Relaxed structures from a DFT study of a 5-layer stack of MoS2 in AbA BcB AbA BcB AbA stacking; sites lettered from the bottom, anions in capitals

They can include metastable forms, forms that only their symmetry keeps from distorting, and reference structures, such as a clean host or a free molecule. Many lattices were held, and may come from another functional.

A free-standing sheet (5 Mo and 10 S atoms), relaxed in r2SCAN+rVV10:
15
Lattice="2.7463 -1.5856 0 2.7463 1.5856 0 0 0 43" pbc="T T F"
S 0 0 7.508
Mo 1.831 0 9.066
S 0 0 10.625
S 1.831 0 13.729
Mo 3.662 0 15.288
S 1.831 0 16.846
S 0 0 19.942
Mo 1.831 0 21.5
S 0 0 23.058
S 1.831 0 26.154
Mo 3.662 0 27.712
S 1.831 0 29.271
S 0 0 32.375
Mo 1.831 0 33.934
S 0 0 35.492

A free-standing sheet (5 Mo and 10 S atoms), relaxed in rev-vdW-DF2:
15
Lattice="2.7394 -1.5816 0 2.7394 1.5816 0 0 0 43" pbc="T T F"
S 0 0 7.605
Mo 1.826 0 9.176
S 0 0 10.748
S 1.826 0 13.766
Mo 3.653 0 15.338
S 1.826 0 16.91
S 0 0 19.928
Mo 1.826 0 21.5
S 0 0 23.072
S 1.826 0 26.09
Mo 3.653 0 27.662
S 1.826 0 29.234
S 0 0 32.252
Mo 1.826 0 33.824
S 0 0 35.395

A free-standing sheet (5 Mo and 10 S atoms), relaxed in optB86b-vdW:
15
Lattice="2.7376 -1.5805 0 2.7376 1.5805 0 0 0 43" pbc="T T F"
S 0 0 7.571
Mo 1.825 0 9.142
S 0 0 10.715
S 1.825 0 13.749
Mo 3.65 0 15.321
S 1.825 0 16.894
S 0 0 19.928
Mo 1.825 0 21.5
S 0 0 23.072
S 1.825 0 26.106
Mo 3.65 0 27.679
S 1.825 0 29.251
S 0 0 32.285
Mo 1.825 0 33.858
S 0 0 35.429

A free-standing sheet (5 Mo and 10 S atoms), relaxed in LDA:
15
Lattice="2.7023 -1.5602 0 2.7023 1.5602 0 0 0 43" pbc="T T F"
S 0 0 7.921
Mo 1.802 0 9.477
S 0 0 11.036
S 1.802 0 13.925
Mo 3.603 0 15.483
S 1.802 0 17.042
S 0 0 19.941
Mo 1.802 0 21.5
S 0 0 23.059
S 1.802 0 25.958
Mo 3.603 0 27.517
S 1.802 0 29.075
S 0 0 31.964
Mo 1.802 0 33.523
S 0 0 35.079
